Relaxed crystal structures

SnO2 (P42/mnm), relaxed in B3LYP:
{"group": "P4_2/mnm", "cell": {"a": 4.802, "c": 3.215}, "sites": [["Sn", "2a", 0, 0, 0], ["O", "4f", 0.3065, 0.3065, 0]]}

TiSn15O32 (Fmmm), relaxed in B3LYP:
{"group": "Fmmm", "cell": {"a": 12.806, "b": 13.543, "c": 13.551}, "sites": [["Ti", "4a", 0, 0, 0], ["Sn", "4b", 0, 0, 0.5], ["Sn", "8c", 0, 0.25, 0.25], ["Sn", "8f", 0.25, 0.25, 0.25], ["Sn", "8g", 0.248, 0, 0], ["Sn", "16n", 0.1245, 0, 0.2491], ["Sn", "16o", 0.1244, 0.2482, 0], ["O", "8h", 0, 0.1484, 0], ["O", "8h", 0, 0.3458, 0], ["O", "16k", 0.25, 0.0967, 0.25], ["O", "16m", 0, 0.0972, 0.2517], ["O", "16n", 0.1187, 0, 0.0946], ["O", "16n", 0.1258, 0, 0.403], ["O", "16o", 0.2498, 0.3471, 0], ["O", "32p", 0.125, 0.2489, 0.153]]}

AlSn15O32 (Fmmm), relaxed in B3LYP:
{"group": "Fmmm", "cell": {"a": 12.786, "b": 13.518, "c": 13.528}, "sites": [["Al", "4a", 0, 0, 0], ["Sn", "4b", 0, 0, 0.5], ["Sn", "8c", 0, 0.25, 0.25], ["Sn", "8f", 0.25, 0.25, 0.25], ["Sn", "8g", 0.2462, 0, 0], ["Sn", "16n", 0.1246, 0, 0.2473], ["Sn", "16o", 0.1242, 0.2482, 0], ["O", "8i", 0, 0, 0.1445], ["O", "8i", 0, 0, 0.3443], ["O", "16j", 0.25, 0.25, 0.0968], ["O", "16m", 0, 0.2476, 0.4025], ["O", "16n", 0.2495, 0, 0.347], ["O", "16o", 0.1161, 0.0935, 0], ["O", "16o", 0.1262, 0.4029, 0], ["O", "32p", 0.1249, 0.1529, 0.2482]]}

AlSn15O32 (Fmmm), relaxed in PBEsol:
{"group": "Fmmm", "cell": {"a": 12.763, "b": 13.433, "c": 13.447}, "sites": [["Al", "4a", 0, 0, 0], ["Sn", "4b", 0, 0, 0.5], ["Sn", "8c", 0, 0.25, 0.25], ["Sn", "8f", 0.25, 0.25, 0.25], ["Sn", "8g", 0.2459, 0, 0], ["Sn", "16n", 0.1238, 0, 0.2458], ["Sn", "16o", 0.1244, 0.2473, 0], ["O", "8i", 0, 0, 0.1453], ["O", "8i", 0, 0, 0.3449], ["O", "16j", 0.25, 0.25, 0.0969], ["O", "16m", 0, 0.2469, 0.4024], ["O", "16n", 0.2484, 0, 0.3468], ["O", "16o", 0.1166, 0.0937, 0], ["O", "16o", 0.1263, 0.4025, 0], ["O", "32p", 0.125, 0.153, 0.2483]]}

CrSn15O32 (Fmmm), relaxed in B3LYP:
{"group": "Fmmm", "cell": {"a": 12.805, "b": 13.502, "c": 13.521}, "sites": [["Cr", "4a", 0, 0, 0], ["Sn", "4b", 0, 0, 0.5], ["Sn", "8c", 0, 0.25, 0.25], ["Sn", "8f", 0.25, 0.25, 0.25], ["Sn", "8g", 0.2474, 0, 0], ["Sn", "16n", 0.1242, 0, 0.2483], ["Sn", "16o", 0.1246, 0.2464, 0], ["O", "8h", 0, 0.1432, 0], ["O", "8h", 0, 0.3434, 0], ["O", "16k", 0.25, 0.0966, 0.25], ["O", "16m", 0, 0.0974, 0.2522], ["O", "16n", 0.1177, 0, 0.0937], ["O", "16n", 0.1256, 0, 0.4029], ["O", "16o", 0.2489, 0.3469, 0], ["O", "32p", 0.1249, 0.2479, 0.1529]]}

HfSn15O32 (Fmmm), relaxed in B3LYP:
{"group": "Fmmm", "cell": {"a": 12.876, "b": 13.587, "c": 13.596}, "sites": [["Hf", "4a", 0, 0, 0], ["Sn", "4b", 0, 0, 0.5], ["Sn", "8c", 0, 0.25, 0.25], ["Sn", "8f", 0.25, 0.25, 0.25], ["Sn", "8g", 0.2506, 0, 0], ["Sn", "16n", 0.1249, 0, 0.251], ["Sn", "16o", 0.1253, 0.25, 0], ["O", "8i", 0, 0, 0.1545], ["O", "8i", 0, 0, 0.3478], ["O", "16j", 0.25, 0.25, 0.0971], ["O", "16m", 0, 0.2494, 0.0968], ["O", "16n", 0.2496, 0, 0.1531], ["O", "16o", 0.1248, 0.4031, 0], ["O", "16o", 0.1259, 0.0974, 0], ["O", "32p", 0.125, 0.1531, 0.2502]]}

HfO2 (P42/mnm), relaxed in B3LYP:
{"group": "P4_2/mnm", "cell": {"a": 4.877, "c": 3.243}, "sites": [["Hf", "2a", 0, 0, 0], ["O", "4f", 0.3054, 0.3054, 0]]}

ZrSn15O32 (Fmmm), relaxed in B3LYP:
{"group": "Fmmm", "cell": {"a": 12.88, "b": 13.59, "c": 13.606}, "sites": [["Zr", "4a", 0, 0, 0], ["Sn", "4b", 0, 0, 0.5], ["Sn", "8c", 0, 0.25, 0.25], ["Sn", "8f", 0.25, 0.25, 0.25], ["Sn", "8g", 0.2508, 0, 0], ["Sn", "16n", 0.125, 0, 0.2513], ["Sn", "16o", 0.1254, 0.2502, 0], ["O", "8i", 0, 0, 0.1552], ["O", "8i", 0, 0, 0.3481], ["O", "16j", 0.25, 0.25, 0.0971], ["O", "16m", 0, 0.2492, 0.0967], ["O", "16n", 0.2495, 0, 0.1532], ["O", "16o", 0.1248, 0.4031, 0], ["O", "16o", 0.1267, 0.0976, 0], ["O", "32p", 0.1249, 0.1532, 0.2504]]}

Sn15GeO32 (Fmmm), relaxed in B3LYP:
{"group": "Fmmm", "cell": {"a": 12.783, "b": 13.51, "c": 13.527}, "sites": [["Sn", "4a", 0, 0, 0], ["Sn", "8c", 0, 0.25, 0.25], ["Sn", "8f", 0.25, 0.25, 0.25], ["Sn", "8g", 0.2531, 0, 0], ["Sn", "16n", 0.1241, 0, 0.2514], ["Sn", "16o", 0.1243, 0.2537, 0], ["Ge", "4b", 0, 0, 0.5], ["O", "8h", 0, 0.156, 0], ["O", "8h", 0, 0.3552, 0], ["O", "16k", 0.25, 0.0964, 0.25], ["O", "16m", 0, 0.0974, 0.2477], ["O", "16n", 0.1161, 0, 0.4067], ["O", "16n", 0.126, 0, 0.097], ["O", "16o", 0.249, 0.1529, 0], ["O", "32p", 0.125, 0.2483, 0.347]]}

GaSn15O32 (Fmmm), relaxed in B3LYP:
{"group": "Fmmm", "cell": {"a": 12.816, "b": 13.548, "c": 13.559}, "sites": [["Ga", "4a", 0, 0, 0], ["Sn", "4b", 0, 0, 0.5], ["Sn", "8c", 0, 0.25, 0.25], ["Sn", "8f", 0.25, 0.25, 0.25], ["Sn", "8g", 0.2474, 0, 0], ["Sn", "16n", 0.1249, 0, 0.2487], ["Sn", "16o", 0.1245, 0.2491, 0], ["O", "8i", 0, 0, 0.1487], ["O", "8i", 0, 0, 0.3456], ["O", "16j", 0.25, 0.25, 0.0969], ["O", "16m", 0, 0.2483, 0.4027], ["O", "16n", 0.2498, 0, 0.3469], ["O", "16o", 0.1204, 0.0953, 0], ["O", "16o", 0.1258, 0.4031, 0], ["O", "32p", 0.1249, 0.153, 0.249]]}

Sn15SiO32 (Fmmm), relaxed in B3LYP:
{"group": "Fmmm", "cell": {"a": 12.731, "b": 13.472, "c": 13.491}, "sites": [["Sn", "4a", 0, 0, 0], ["Sn", "8c", 0, 0.25, 0.25], ["Sn", "8f", 0.25, 0.25, 0.25], ["Sn", "8g", 0.2548, 0, 0], ["Sn", "16n", 0.1236, 0, 0.2527], ["Sn", "16o", 0.1237, 0.2561, 0], ["Si", "4b", 0, 0, 0.5], ["O", "8h", 0, 0.1578, 0], ["O", "8h", 0, 0.3609, 0], ["O", "16k", 0.25, 0.0962, 0.25], ["O", "16m", 0, 0.0977, 0.2466], ["O", "16n", 0.1098, 0, 0.4095], ["O", "16n", 0.1266, 0, 0.0973], ["O", "16o", 0.2484, 0.1527, 0], ["O", "32p", 0.1251, 0.2472, 0.3471]]}

MnSn15O32 (Fmmm), relaxed in B3LYP:
{"group": "Fmmm", "cell": {"a": 12.786, "b": 13.508, "c": 13.527}, "sites": [["Mn", "4a", 0, 0, 0], ["Sn", "4b", 0, 0, 0.5], ["Sn", "8c", 0, 0.25, 0.25], ["Sn", "8f", 0.25, 0.25, 0.25], ["Sn", "8g", 0.2472, 0, 0], ["Sn", "16n", 0.124, 0, 0.2485], ["Sn", "16o", 0.1243, 0.2461, 0], ["O", "8h", 0, 0.1448, 0], ["O", "8h", 0, 0.3438, 0], ["O", "16k", 0.25, 0.0964, 0.25], ["O", "16m", 0, 0.0974, 0.2523], ["O", "16n", 0.1163, 0, 0.093], ["O", "16n", 0.1259, 0, 0.4029], ["O", "16o", 0.2489, 0.3471, 0], ["O", "32p", 0.125, 0.2482, 0.153]]}

MnO2 (P42/mnm), relaxed in B3LYP:
{"group": "P4_2/mnm", "cell": {"a": 4.413, "c": 2.874}, "sites": [["Mn", "2a", 0, 0, 0], ["O", "4f", 0.3058, 0.3058, 0]]}

SiO2 (P42/mnm), relaxed in B3LYP:
{"group": "P4_2/mnm", "cell": {"a": 4.211, "c": 2.675}, "sites": [["Si", "2a", 0, 0, 0], ["O", "4f", 0.3071, 0.3071, 0]]}
